Relaxed structures from a DFT study of C substituting for Si at the coincidence interface of tetragonal MoSi2(110) with Si-terminated 3C-SiC(111)

They can include metastable forms and reference structures, such as a clean host or a free molecule. Learned potentials proposed many of the starting structures, and made any amorphous part.

A periodic cell (CMo27Si53), relaxed in r2SCAN:
81
Lattice="9.6053 0 0 0 9.6053 0 4.8027 4.8027 11.7272" pbc="T T T"
Si 1.557 1.558 1.237
Si 4.805 1.6 1.228
Si 8.052 1.558 1.237
Si 1.599 4.806 1.228
Si 4.805 4.806 1.233
Si 8.011 4.806 1.228
Si 4.805 8.012 1.228
Si 1.557 8.054 1.237
Si 8.052 8.053 1.237
Si 3.192 3.192 2.559
Si 6.418 3.192 2.559
Si 9.608 3.202 2.553
Si 3.192 6.419 2.559
Si 6.418 6.418 2.559
Si 9.608 6.408 2.553
Si 3.202 9.608 2.553
Si 6.408 9.608 2.553
C 9.608 9.607 3.147
Mo 4.805 4.805 3.844
Mo 8.045 8.045 3.839
Mo 11.171 8.045 3.839
Mo 8.044 11.172 3.839
Mo 11.17 11.171 3.839
Mo 4.805 1.603 3.851
Mo 1.602 4.805 3.851
Mo 8.008 4.806 3.851
Mo 4.805 8.009 3.851
Si 3.2 3.201 5.136
Si 6.409 3.202 5.136
Si 9.607 3.208 5.137
Si 3.201 6.41 5.136
Si 6.409 6.41 5.136
Si 9.607 6.404 5.137
Si 3.207 9.609 5.137
Si 6.403 9.609 5.137
Si 9.607 9.608 5.205
Si 4.805 4.805 6.467
Si 8.005 4.805 6.47
Si 11.211 4.805 6.47
Si 4.805 8.005 6.47
Si 8.004 8.004 6.471
Si 11.212 8.004 6.471
Si 4.805 11.211 6.47
Si 8.004 11.212 6.471
Si 11.212 11.212 6.471
Mo 3.202 3.203 7.751
Mo 6.408 3.203 7.751
Mo 9.608 3.202 7.756
Mo 3.202 6.408 7.751
Mo 6.408 6.408 7.751
Mo 9.608 6.409 7.756
Mo 3.201 9.608 7.756
Mo 6.409 9.608 7.756
Mo 9.607 9.608 7.776
Si 8.005 4.806 9.045
Si 11.21 4.806 9.045
Si 4.805 8.006 9.045
Si 4.805 11.211 9.045
Si 4.804 4.806 9.05
Si 8.006 8.007 9.052
Si 11.209 8.007 9.052
Si 8.006 11.21 9.052
Si 11.208 11.209 9.052
Si 6.405 6.406 10.377
Si 9.608 6.406 10.381
Si 12.81 6.406 10.377
Si 6.406 9.608 10.381
Si 9.608 9.608 10.397
Si 12.81 9.608 10.381
Si 6.406 12.81 10.377
Si 9.608 12.81 10.381
Si 12.81 12.81 10.377
Mo 4.805 4.805 11.598
Mo 8.006 4.806 11.665
Mo 11.21 4.806 11.665
Mo 4.805 8.006 11.665
Mo 8 8.001 11.674
Mo 11.215 8.001 11.674
Mo 4.805 11.21 11.665
Mo 8.001 11.215 11.674
Mo 11.215 11.215 11.674

A periodic cell (CMo27Si53), relaxed in r2SCAN:
81
Lattice="9.6053 0 0 0 9.6053 0 4.8027 4.8027 11.7272" pbc="T T T"
Si 1.551 1.602 1.218
Si 4.808 1.629 1.193
Si 8.064 1.602 1.218
Si 1.619 4.805 1.183
Si 4.808 4.827 1.19
Si 7.996 4.806 1.183
Si 1.781 8.098 1.178
Si 4.807 8.054 1.198
Si 7.834 8.098 1.178
C 9.611 8.058 1.888
Si 3.215 3.226 2.517
Si 6.401 3.226 2.517
Si 9.611 3.155 2.529
Si 3.216 6.425 2.529
Si 6.4 6.425 2.529
Si 3.174 9.673 2.546
Si 6.442 9.673 2.546
Si 9.61 6.226 2.555
Mo 4.808 1.623 3.807
Mo 1.646 1.677 3.839
Mo 7.97 1.676 3.839
Mo 1.607 4.832 3.804
Mo 4.808 4.832 3.811
Mo 8.009 4.831 3.804
Mo 1.595 8.028 3.788
Mo 4.807 8.039 3.809
Mo 8.02 8.027 3.788
Si 9.61 9.685 4.982
Si 3.203 3.208 5.1
Si 6.412 3.208 5.1
Si 9.61 3.217 5.102
Si 3.185 6.449 5.088
Si 6.43 6.449 5.088
Si 9.61 6.422 5.112
Si 3.187 9.634 5.098
Si 6.428 9.634 5.098
Si 4.808 4.837 6.424
Si 8.001 4.827 6.43
Si 11.22 4.827 6.43
Si 4.808 8.037 6.426
Si 8.014 8.052 6.414
Si 11.207 8.052 6.414
Si 4.808 11.234 6.429
Si 8.016 11.232 6.421
Si 11.205 11.232 6.422
Mo 3.212 3.233 7.729
Mo 6.404 3.233 7.729
Mo 9.61 3.238 7.729
Mo 3.206 6.435 7.714
Mo 6.41 6.435 7.714
Mo 9.61 6.44 7.707
Mo 3.208 9.636 7.724
Mo 6.408 9.636 7.724
Mo 9.61 9.638 7.702
Si 4.808 4.837 9.014
Si 8.01 4.84 9
Si 11.211 4.84 9
Si 4.807 8.033 9.006
Si 8.002 8.036 8.999
Si 11.218 8.036 8.999
Si 4.808 11.231 9.008
Si 8.013 11.234 8.999
Si 11.207 11.234 8.999
Si 6.396 6.431 10.346
Si 12.826 6.431 10.346
Si 9.611 6.455 10.326
Si 6.405 9.645 10.342
Si 9.611 9.62 10.33
Si 12.817 9.644 10.342
Si 6.423 12.834 10.328
Si 9.611 12.842 10.334
Si 12.799 12.834 10.328
Mo 4.808 4.791 11.617
Mo 8.017 4.838 11.62
Mo 11.204 4.838 11.619
Mo 4.808 8.048 11.62
Mo 8.008 8.032 11.625
Mo 11.213 8.032 11.625
Mo 8.012 11.239 11.633
Mo 11.209 11.238 11.633
Mo 4.808 11.258 11.664

A periodic cell (C37Mo24Si83), relaxed in r2SCAN with the first 30 atoms held:
144
Lattice="9.0347 0 0 4.4959 7.8367 0 -0.4958 0.0552 24.0466" pbc="T T T"
Si 1.462 2.623 20.817
Si 4.448 2.596 20.824
Si 2.939 5.212 20.77
Si 4.48 7.847 20.835
Si 7.48 7.832 20.814
Si 10.461 7.825 20.773
Si 7.458 2.603 20.939
Si 5.952 5.205 20.933
Si 8.965 5.215 20.911
C 11.989 6.964 21.324
C 2.941 1.724 21.387
C 5.919 1.68 21.503
C 4.384 4.33 21.497
C 7.455 4.339 21.492
C 10.521 4.354 21.494
C 8.992 6.992 21.493
C 9.02 1.738 21.565
C 5.98 6.989 21.563
Si 11.907 6.914 23.203
Si 2.877 1.684 23.277
Si 9.576 2.962 23.502
Mo 2.838 4.301 23.549
Si 7.32 6.858 23.499
Mo 5.127 0.347 23.55
Mo 0.604 0.367 23.583
Si 7.329 1.659 23.645
Si 5.136 2.99 23.623
Si 5.071 5.556 23.643
Mo 7.377 4.29 23.733
Si 9.638 5.598 23.667
Si 2.193 0.939 1.711
Si 2.22 3.557 1.736
Si 4.469 7.489 1.709
Si 8.974 7.496 1.734
Si 6.712 0.917 1.772
Mo 4.456 2.25 1.78
Mo 8.982 2.255 1.812
Si 6.724 3.562 1.828
Si 4.421 4.867 1.772
Si 8.974 4.866 1.827
Mo 6.711 6.172 1.811
Mo 11.234 6.174 1.811
Mo 1.068 0.28 4.041
Mo 5.584 0.284 4.039
Si 3.33 1.592 4.016
Si 7.857 1.593 4.033
Si 5.558 2.883 4.035
Si 10.089 2.886 4.042
Mo 3.315 4.195 4.046
Si 5.578 5.512 4.027
Si 10.108 5.515 4.028
Si 7.816 6.809 4.033
Si 12.339 6.808 4.042
Mo 7.833 4.199 4.067
Si 2.168 0.919 6.285
Si 6.7 0.92 6.279
Mo 4.435 2.221 6.296
Mo 8.955 2.234 6.305
Si 2.18 3.533 6.32
Si 6.705 3.542 6.321
Si 4.415 4.831 6.302
Si 8.94 4.828 6.316
Mo 6.686 6.139 6.295
Mo 11.2 6.146 6.287
Si 4.436 7.46 6.317
Si 8.951 7.455 6.282
Mo 1.01 0.236 8.505
Mo 5.574 0.259 8.515
Si 7.766 6.786 8.516
Si 3.253 1.55 8.56
Si 7.838 1.581 8.583
Si 5.538 2.865 8.567
Mo 3.284 4.16 8.551
Mo 7.81 4.181 8.59
Si 5.561 5.492 8.592
Si 10.088 5.455 8.578
Si 12.325 6.781 8.555
Si 10.058 2.814 8.673
Si 9.05 7.318 10.587
Mo 4.389 2.167 10.699
Mo 11.247 6.114 10.727
Si 6.649 0.878 10.789
Si 6.647 3.478 10.834
Si 4.42 4.812 10.753
Mo 6.707 6.26 10.817
Si 4.419 7.516 10.799
Mo 8.805 2.254 10.925
Si 2.146 3.472 10.86
Si 8.964 4.832 10.966
C 3.137 0.293 11.383
Si 0.034 0.045 13.249
Si 3.021 0.094 13.237
Si 4.499 2.635 13.177
Si 2.953 5.287 13.171
Si 6.058 5.267 13.234
Si 10.547 7.838 13.223
Si 1.498 2.683 13.276
Si 7.541 2.67 13.267
Si 8.975 5.231 13.297
C 4.502 4.404 13.812
C 2.989 1.803 13.913
C 6.028 1.763 13.865
C 9.047 1.78 13.908
C 10.517 4.406 13.916
C 6.032 7.019 13.894
C 9.011 7.005 13.858
C 12.061 7.015 13.891
C 7.499 4.374 13.977
Si 4.497 4.384 15.744
Si 2.988 1.776 15.779
Si 6.012 1.764 15.77
Si 9.027 1.77 15.814
Si 7.495 4.371 15.827
Si 10.512 4.379 15.796
Si 6.005 6.992 15.793
Si 9.002 6.991 15.768
Si 12.032 6.996 15.786
C 1.497 0.895 16.429
C 4.496 0.895 16.396
C 7.517 0.898 16.425
C 2.991 3.511 16.404
C 5.986 3.501 16.435
C 4.498 6.116 16.412
C 7.503 6.114 16.441
C 10.509 6.123 16.401
C 9.007 3.506 16.453
Si 1.481 0.883 18.308
Si 4.484 0.88 18.285
Si 7.502 0.883 18.317
Si 2.975 3.495 18.289
Si 5.981 3.492 18.34
Si 8.982 3.494 18.348
Si 4.478 6.106 18.308
Si 7.481 6.093 18.338
Si 10.487 6.104 18.291
C 1.461 2.625 18.938
C 4.473 2.616 18.938
C 2.962 5.231 18.897
C 7.477 7.835 18.936
C 10.481 7.844 18.899
C 4.481 7.852 18.944
C 7.482 2.603 19.002
C 5.961 5.235 18.996
C 8.995 5.236 18.986

A periodic cell (C37Mo24Si83), relaxed in r2SCAN with the first 30 atoms held:
144
Lattice="9.0347 0 0 4.4959 7.8367 0 -0.4958 0.0552 24.0466" pbc="T T T"
Si 1.462 2.623 20.817
Si 4.448 2.596 20.824
Si 2.939 5.212 20.77
Si 4.48 7.847 20.835
Si 7.48 7.832 20.814
Si 10.461 7.825 20.773
Si 7.458 2.603 20.939
Si 5.952 5.205 20.933
Si 8.965 5.215 20.911
C 11.989 6.964 21.324
C 2.941 1.724 21.387
C 5.919 1.68 21.503
C 4.384 4.33 21.497
C 7.455 4.339 21.492
C 10.521 4.354 21.494
C 8.992 6.992 21.493
C 9.02 1.738 21.565
C 5.98 6.989 21.563
Si 11.907 6.914 23.203
Si 2.877 1.684 23.277
Si 9.576 2.962 23.502
Mo 2.838 4.301 23.549
Si 7.32 6.858 23.499
Mo 5.127 0.347 23.55
Mo 0.604 0.367 23.583
Si 7.329 1.659 23.645
Si 5.136 2.99 23.623
Si 5.071 5.556 23.643
Mo 7.377 4.29 23.733
Si 9.638 5.598 23.667
Si 2.209 0.918 1.711
Si 2.238 3.535 1.737
Si 4.486 7.47 1.711
Si 8.992 7.475 1.736
Si 6.73 0.896 1.773
Mo 4.473 2.228 1.78
Mo 8.999 2.235 1.812
Si 6.741 3.54 1.827
Si 4.439 4.846 1.773
Si 8.992 4.845 1.827
Mo 6.729 6.153 1.813
Mo 11.253 6.153 1.81
Mo 1.101 0.24 4.044
Mo 5.618 0.243 4.04
Si 3.36 1.55 4.02
Si 7.889 1.552 4.037
Si 5.592 2.841 4.032
Si 10.122 2.845 4.042
Mo 3.347 4.156 4.045
Si 5.612 5.47 4.031
Si 10.143 5.475 4.029
Si 7.851 6.767 4.035
Si 12.372 6.767 4.042
Mo 7.867 4.158 4.064
Si 2.213 0.852 6.301
Si 6.75 0.858 6.292
Mo 4.484 2.159 6.28
Mo 9.014 2.154 6.308
Si 2.227 3.474 6.319
Si 6.755 3.476 6.319
Si 4.464 4.77 6.303
Si 8.996 4.768 6.299
Mo 6.73 6.09 6.296
Mo 11.25 6.087 6.295
Si 4.486 7.394 6.315
Si 8.999 7.397 6.291
Mo 5.644 0.177 8.522
Si 3.347 1.491 8.535
Si 5.631 2.794 8.54
Mo 3.339 4.093 8.531
Mo 7.853 4.074 8.502
Si 7.879 6.67 8.533
Mo 1.108 0.162 8.595
Si 7.902 1.491 8.602
Si 5.627 5.403 8.579
Si 10.121 5.378 8.579
Si 12.37 6.697 8.602
Si 10.085 2.789 8.688
Mo 4.513 2.16 10.644
Si 8.977 7.406 10.632
Si 4.502 4.729 10.746
Si 6.701 0.786 10.838
Si 6.811 3.421 10.817
Mo 6.825 6.01 10.775
Mo 11.226 5.971 10.758
Si 2.304 0.794 10.851
Si 2.264 3.397 10.878
Si 4.487 7.291 10.883
Mo 9.032 1.994 10.963
C 9.08 5.715 11.396
Si 4.468 2.654 13.142
Si 6.009 0.11 13.243
Si 2.92 5.297 13.194
Si 6.028 5.32 13.205
Si 8.999 5.329 13.214
Si -0.031 0.073 13.317
Si 2.905 0.059 13.261
Si 1.416 2.704 13.26
Si 7.524 2.721 13.263
C 4.474 4.425 13.801
C 2.941 1.817 13.86
C 6.005 1.843 13.887
C 7.515 4.45 13.916
C 10.469 4.434 13.912
C 11.983 7.042 13.906
C 8.969 7.083 13.856
C 8.988 1.809 13.955
C 5.943 7.032 13.963
Si 4.47 4.41 15.731
Si 2.956 1.797 15.754
Si 5.989 1.811 15.779
Si 8.988 1.798 15.841
Si 7.486 4.414 15.795
Si 10.475 4.406 15.783
Si 5.956 7.018 15.824
Si 8.967 7.037 15.77
Si 11.985 7.021 15.799
C 1.468 0.925 16.438
C 4.468 0.937 16.395
C 7.481 0.921 16.442
C 2.961 3.533 16.385
C 5.973 3.547 16.425
C 4.453 6.135 16.427
C 7.474 6.148 16.44
C 10.466 6.148 16.404
C 8.977 3.537 16.46
Si 1.465 0.902 18.312
Si 4.467 0.902 18.283
Si 7.482 0.898 18.325
Si 2.957 3.508 18.278
Si 5.97 3.516 18.334
Si 8.963 3.513 18.349
Si 4.454 6.118 18.313
Si 7.465 6.109 18.337
Si 10.464 6.118 18.292
C 1.446 2.642 18.94
C 4.461 2.635 18.934
C 2.94 5.241 18.898
C 4.465 7.865 18.947
C 7.464 7.851 18.937
C 10.462 7.857 18.903
C 7.467 2.618 19.005
C 5.945 5.253 19
C 8.977 5.251 18.992

A periodic cell (C37Mo24Si83), relaxed in r2SCAN with the first 30 atoms held:
144
Lattice="9.0347 0 0 4.4959 7.8367 0 -0.4958 0.0552 24.0466" pbc="T T T"
Si 1.462 2.623 20.817
Si 4.448 2.596 20.824
Si 2.939 5.212 20.77
Si 4.48 7.847 20.835
Si 7.48 7.832 20.814
Si 10.461 7.825 20.773
Si 7.458 2.603 20.939
Si 5.952 5.205 20.933
Si 8.965 5.215 20.911
C 11.989 6.964 21.324
C 2.941 1.724 21.387
C 5.919 1.68 21.503
C 4.384 4.33 21.497
C 7.455 4.339 21.492
C 10.521 4.354 21.494
C 8.992 6.992 21.493
C 9.02 1.738 21.565
C 5.98 6.989 21.563
Si 11.907 6.914 23.203
Si 2.877 1.684 23.277
Si 9.576 2.962 23.502
Mo 2.838 4.301 23.549
Si 7.32 6.858 23.499
Mo 5.127 0.347 23.55
Mo 0.604 0.367 23.583
Si 7.329 1.659 23.645
Si 5.136 2.99 23.623
Si 5.071 5.556 23.643
Mo 7.377 4.29 23.733
Si 9.638 5.598 23.667
Si 2.195 0.932 1.704
Si 2.223 3.55 1.731
Si 4.471 7.482 1.705
Si 8.977 7.489 1.731
Si 6.714 0.91 1.766
Mo 4.458 2.242 1.776
Mo 8.984 2.247 1.809
Si 6.728 3.556 1.824
Si 4.424 4.86 1.765
Si 8.977 4.859 1.823
Mo 6.714 6.166 1.808
Mo 11.236 6.167 1.808
Mo 1.071 0.265 4.037
Mo 5.588 0.27 4.033
Si 3.334 1.576 4.006
Si 7.856 1.579 4.026
Si 5.566 2.868 4.021
Si 10.091 2.872 4.03
Mo 3.32 4.181 4.035
Si 5.586 5.498 4.02
Si 10.112 5.502 4.022
Si 7.822 6.794 4.026
Si 12.339 6.793 4.03
Mo 7.838 4.187 4.064
Si 2.175 0.893 6.279
Si 6.699 0.893 6.306
Mo 4.444 2.208 6.271
Mo 8.964 2.207 6.301
Si 2.191 3.52 6.283
Si 6.712 3.519 6.299
Si 4.424 4.811 6.288
Si 8.952 4.814 6.319
Mo 6.696 6.126 6.303
Mo 11.21 6.12 6.28
Si 4.435 7.435 6.27
Si 8.962 7.431 6.269
Mo 1.023 0.218 8.549
Mo 5.604 0.243 8.474
Si 3.337 1.507 8.485
Mo 3.296 4.131 8.504
Si 7.842 6.753 8.537
Si 7.822 1.539 8.578
Si 5.555 2.831 8.55
Si 10.057 2.846 8.572
Mo 7.826 4.144 8.604
Si 5.575 5.455 8.561
Si 10.074 5.499 8.628
Si 12.315 6.751 8.553
Si 2.081 1.085 10.562
Mo 4.375 2.179 10.668
Si 4.421 4.78 10.713
Mo 11.296 6.024 10.745
Si 6.542 0.748 10.812
Si 6.635 3.47 10.816
Mo 6.722 6.183 10.79
Mo 8.897 2.177 10.925
Si 2.205 3.515 10.855
Si 9.013 4.755 10.866
Si 4.388 7.383 10.868
C 3.25 0.047 11.439
Si 6.067 0.058 13.228
Si 4.497 2.649 13.168
Si 2.953 5.316 13.181
Si 6.04 5.3 13.225
Si 0.026 0.078 13.303
Si 3.059 0.06 13.264
Si 1.453 2.661 13.286
Si 7.549 2.675 13.276
Si 8.998 5.266 13.274
C 4.496 4.421 13.807
C 2.985 1.796 13.89
C 6.025 1.804 13.886
C 7.506 4.403 13.938
C 10.515 4.405 13.903
C 6.032 7.037 13.915
C 9.05 7.009 13.876
C 12.053 7.039 13.922
C 9.023 1.794 13.986
Si 4.494 4.397 15.74
Si 2.984 1.781 15.768
Si 6.012 1.784 15.78
Si 7.498 4.388 15.814
Si 10.507 4.386 15.793
Si 6 7.006 15.805
Si 9.015 6.997 15.779
Si 12.027 7.012 15.804
Si 9.014 1.781 15.855
C 1.496 0.907 16.442
C 4.494 0.906 16.394
C 2.99 3.517 16.395
C 5.988 3.521 16.431
C 4.495 6.126 16.421
C 7.505 6.127 16.439
C 10.512 6.126 16.413
C 7.506 0.909 16.453
C 9.001 3.524 16.464
Si 1.481 0.889 18.314
Si 4.483 0.886 18.284
Si 7.497 0.889 18.33
Si 2.974 3.5 18.285
Si 5.982 3.502 18.339
Si 4.476 6.111 18.312
Si 7.481 6.099 18.339
Si 10.487 6.106 18.298
Si 8.979 3.505 18.354
C 1.459 2.632 18.939
C 4.473 2.622 18.935
C 2.962 5.234 18.899
C 7.477 7.84 18.938
C 10.477 7.847 18.904
C 4.48 7.857 18.948
C 7.48 2.61 19.007
C 5.961 5.242 18.999
C 8.993 5.243 18.992

A periodic cell (C37Mo24Si83), relaxed in r2SCAN with the first 30 atoms held:
144
Lattice="9.0347 0 0 4.4959 7.8367 0 -0.4958 0.0552 24.0466" pbc="T T T"
Si 1.462 2.623 20.817
Si 4.448 2.596 20.824
Si 2.939 5.212 20.77
Si 4.48 7.847 20.835
Si 7.48 7.832 20.814
Si 10.461 7.825 20.773
Si 7.458 2.603 20.939
Si 5.952 5.205 20.933
Si 8.965 5.215 20.911
C 11.989 6.964 21.324
C 2.941 1.724 21.387
C 5.919 1.68 21.503
C 4.384 4.33 21.497
C 7.455 4.339 21.492
C 10.521 4.354 21.494
C 8.992 6.992 21.493
C 9.02 1.738 21.565
C 5.98 6.989 21.563
Si 11.907 6.914 23.203
Si 2.877 1.684 23.277
Si 9.576 2.962 23.502
Mo 2.838 4.301 23.549
Si 7.32 6.858 23.499
Mo 5.127 0.347 23.55
Mo 0.604 0.367 23.583
Si 7.329 1.659 23.645
Si 5.136 2.99 23.623
Si 5.071 5.556 23.643
Mo 7.377 4.29 23.733
Si 9.638 5.598 23.667
Si 2.212 0.941 1.709
Si 2.241 3.559 1.739
Si 4.489 7.492 1.714
Si 8.996 7.499 1.738
Si 6.732 0.92 1.774
Mo 4.479 2.253 1.786
Mo 9.003 2.257 1.816
Si 6.745 3.565 1.831
Si 4.442 4.869 1.772
Si 8.994 4.868 1.828
Mo 6.733 6.176 1.815
Mo 11.256 6.178 1.814
Si 3.372 1.597 4.022
Si 7.896 1.597 4.042
Si 5.601 2.887 4.037
Si 10.126 2.89 4.044
Si 5.619 5.518 4.028
Si 10.151 5.522 4.033
Si 7.859 6.815 4.034
Si 12.378 6.814 4.045
Mo 1.109 0.288 4.052
Mo 5.626 0.289 4.051
Mo 3.356 4.201 4.051
Mo 7.875 4.204 4.076
Si 2.226 0.928 6.288
Si 6.756 0.925 6.316
Mo 4.499 2.231 6.301
Mo 9.016 2.232 6.329
Si 2.245 3.548 6.312
Si 6.768 3.543 6.325
Si 4.476 4.838 6.3
Si 9.008 4.837 6.315
Mo 6.739 6.151 6.296
Mo 11.264 6.154 6.303
Si 4.489 7.467 6.316
Si 9.025 7.468 6.303
Mo 5.646 0.266 8.547
Si 3.378 1.583 8.54
Mo 3.366 4.191 8.547
Si 7.864 6.77 8.473
Mo 1.123 0.257 8.572
Si 5.66 2.856 8.58
Si 10.137 2.873 8.62
Mo 7.9 4.199 8.582
Si 5.625 5.483 8.562
Si 10.162 5.501 8.623
Si 12.384 6.809 8.608
Si 7.905 1.585 8.668
Si 8.797 7.399 10.605
Mo 4.562 2.163 10.686
Si 2.269 0.902 10.805
Si 2.312 3.503 10.849
Si 6.803 3.45 10.84
Si 4.515 4.792 10.771
Mo 6.717 6.112 10.767
Mo 11.291 6.174 10.802
Si 4.541 7.409 10.829
Mo 9.179 2.245 10.888
Si 9.018 4.816 10.961
C 5.857 0.241 11.25
Si 5.959 0.061 13.173
Si 1.399 2.623 13.246
Si 4.44 2.618 13.158
Si 2.898 5.245 13.205
Si 6.001 5.29 13.196
Si 7.39 7.78 13.228
Si -0.078 0.047 13.291
Si 7.472 2.68 13.266
Si 8.99 5.205 13.288
C 2.926 1.724 13.832
C 4.453 4.384 13.81
C 8.96 6.984 13.829
C 5.971 1.776 13.87
C 8.941 1.769 13.943
C 10.482 4.346 13.941
C 7.462 4.392 13.94
C 5.895 6.997 13.947
C 11.941 7.004 13.87
Si 2.939 1.74 15.738
Si 4.452 4.369 15.738
Si 5.967 1.761 15.769
Si 8.959 1.76 15.83
Si 7.455 4.368 15.811
Si 10.47 4.35 15.799
Si 5.926 6.983 15.815
Si 8.951 6.976 15.753
Si 11.959 6.982 15.781
C 1.444 0.89 16.428
C 4.45 0.881 16.38
C 7.459 0.88 16.436
C 2.954 3.477 16.387
C 5.949 3.497 16.429
C 4.428 6.1 16.419
C 7.448 6.11 16.431
C 10.451 6.1 16.401
C 8.957 3.498 16.461
Si 1.453 0.88 18.306
Si 4.456 0.872 18.276
Si 7.47 0.873 18.32
Si 2.951 3.478 18.28
Si 5.957 3.488 18.336
Si 8.953 3.489 18.35
Si 4.441 6.096 18.309
Si 7.451 6.087 18.334
Si 10.455 6.093 18.29
C 1.436 2.62 18.939
C 4.452 2.607 18.934
C 2.932 5.217 18.895
C 4.455 7.845 18.943
C 7.452 7.83 18.933
C 10.453 7.834 18.9
C 7.457 2.595 19.004
C 5.934 5.231 18.995
C 8.966 5.231 18.988

A periodic cell (C37Mo24Si83), relaxed in r2SCAN with the first 30 atoms held:
144
Lattice="9.0347 0 0 4.4959 7.8367 0 -0.4958 0.0552 24.0466" pbc="T T T"
Si 1.462 2.623 20.817
Si 4.448 2.596 20.824
Si 2.939 5.212 20.77
Si 4.48 7.847 20.835
Si 7.48 7.832 20.814
Si 10.461 7.825 20.773
Si 7.458 2.603 20.939
Si 5.952 5.205 20.933
Si 8.965 5.215 20.911
C 11.989 6.964 21.324
C 2.941 1.724 21.387
C 5.919 1.68 21.503
C 4.384 4.33 21.497
C 7.455 4.339 21.492
C 10.521 4.354 21.494
C 8.992 6.992 21.493
C 9.02 1.738 21.565
C 5.98 6.989 21.563
Si 11.907 6.914 23.203
Si 2.877 1.684 23.277
Si 9.576 2.962 23.502
Mo 2.838 4.301 23.549
Si 7.32 6.858 23.499
Mo 5.127 0.347 23.55
Mo 0.604 0.367 23.583
Si 7.329 1.659 23.645
Si 5.136 2.99 23.623
Si 5.071 5.556 23.643
Mo 7.377 4.29 23.733
Si 9.638 5.598 23.667
Si 2.219 0.971 1.7
Si 2.247 3.59 1.737
Si 4.494 7.521 1.713
Si 8.999 7.529 1.736
Si 6.736 0.951 1.77
Mo 4.484 2.284 1.779
Mo 9.01 2.288 1.808
Si 6.749 3.596 1.83
Si 4.448 4.901 1.769
Si 8.999 4.899 1.822
Mo 6.74 6.206 1.807
Mo 11.262 6.21 1.803
Mo 1.12 0.346 4.033
Mo 5.633 0.345 4.036
Si 3.379 1.655 4.016
Si 7.904 1.656 4.03
Si 5.611 2.948 4.026
Si 10.14 2.952 4.029
Mo 3.366 4.262 4.038
Si 5.631 5.578 4.031
Si 10.159 5.58 4.029
Si 7.867 6.872 4.029
Si 12.387 6.872 4.031
Mo 7.887 4.264 4.062
Si 2.241 1.007 6.291
Si 6.769 1.011 6.29
Mo 4.518 2.322 6.274
Mo 9.026 2.332 6.293
Si 2.257 3.636 6.298
Si 6.785 3.641 6.307
Si 4.497 4.931 6.3
Si 9.018 4.931 6.325
Mo 6.766 6.229 6.294
Mo 11.28 6.243 6.292
Si 4.509 7.547 6.279
Si 9.023 7.546 6.285
Mo 1.161 0.385 8.474
Mo 5.659 0.365 8.52
Si 3.381 1.68 8.5
Si 7.953 1.67 8.55
Si 5.655 3.009 8.524
Mo 3.373 4.302 8.523
Si 10.152 2.976 8.603
Mo 7.924 4.302 8.607
Si 10.194 5.618 8.639
Si 5.637 5.65 8.606
Si 7.886 6.902 8.57
Si 12.435 6.906 8.57
Mo 4.514 2.342 10.615
Si 2.26 1.004 10.715
Si 6.742 1.104 10.658
Mo 9.014 2.24 10.845
Si 2.287 3.638 10.816
Si 6.755 3.629 10.839
Si 4.552 4.897 10.751
Mo 6.748 6.278 10.821
Mo 11.405 6.317 10.818
Si 9.044 7.62 10.818
Si 9.018 5.037 10.951
C 8.206 0.24 11.472
Si 4.415 2.54 13.133
Si 1.351 2.529 13.233
Si 2.885 5.191 13.229
Si 5.965 5.205 13.217
Si 7.353 7.712 13.179
Si 7.48 2.593 13.296
Si 8.935 5.138 13.307
Si 10.419 7.733 13.275
Si 4.273 7.826 13.266
C 2.902 1.653 13.807
C 5.948 1.678 13.835
C 4.43 4.298 13.823
C 10.446 4.271 13.914
C 5.817 6.944 13.869
C 8.888 6.899 13.887
C 8.923 1.685 14.002
C 7.426 4.314 13.957
C 11.901 6.897 13.997
Si 2.921 1.686 15.719
Si 4.433 4.309 15.743
Si 5.951 1.696 15.765
Si 7.433 4.311 15.823
Si 10.444 4.297 15.795
Si 5.888 6.936 15.783
Si 8.918 6.919 15.785
Si 11.93 6.913 15.846
Si 8.946 1.704 15.85
C 1.434 0.834 16.427
C 4.43 0.833 16.382
C 2.93 3.425 16.383
C 5.931 3.436 16.43
C 4.417 6.041 16.434
C 10.415 6.039 16.433
C 7.407 6.06 16.43
C 7.441 0.828 16.457
C 8.937 3.449 16.473
Si 1.446 0.846 18.303
Si 4.444 0.844 18.278
Si 7.458 0.844 18.331
Si 2.937 3.448 18.277
Si 5.946 3.453 18.338
Si 4.435 6.064 18.317
Si 7.431 6.058 18.336
Si 10.435 6.057 18.306
Si 8.941 3.461 18.355
C 1.426 2.592 18.939
C 4.44 2.581 18.936
C 2.921 5.19 18.899
C 4.448 7.818 18.946
C 7.443 7.802 18.937
C 10.44 7.806 18.906
C 7.447 2.569 19.012
C 5.923 5.199 19.002
C 8.948 5.204 18.997
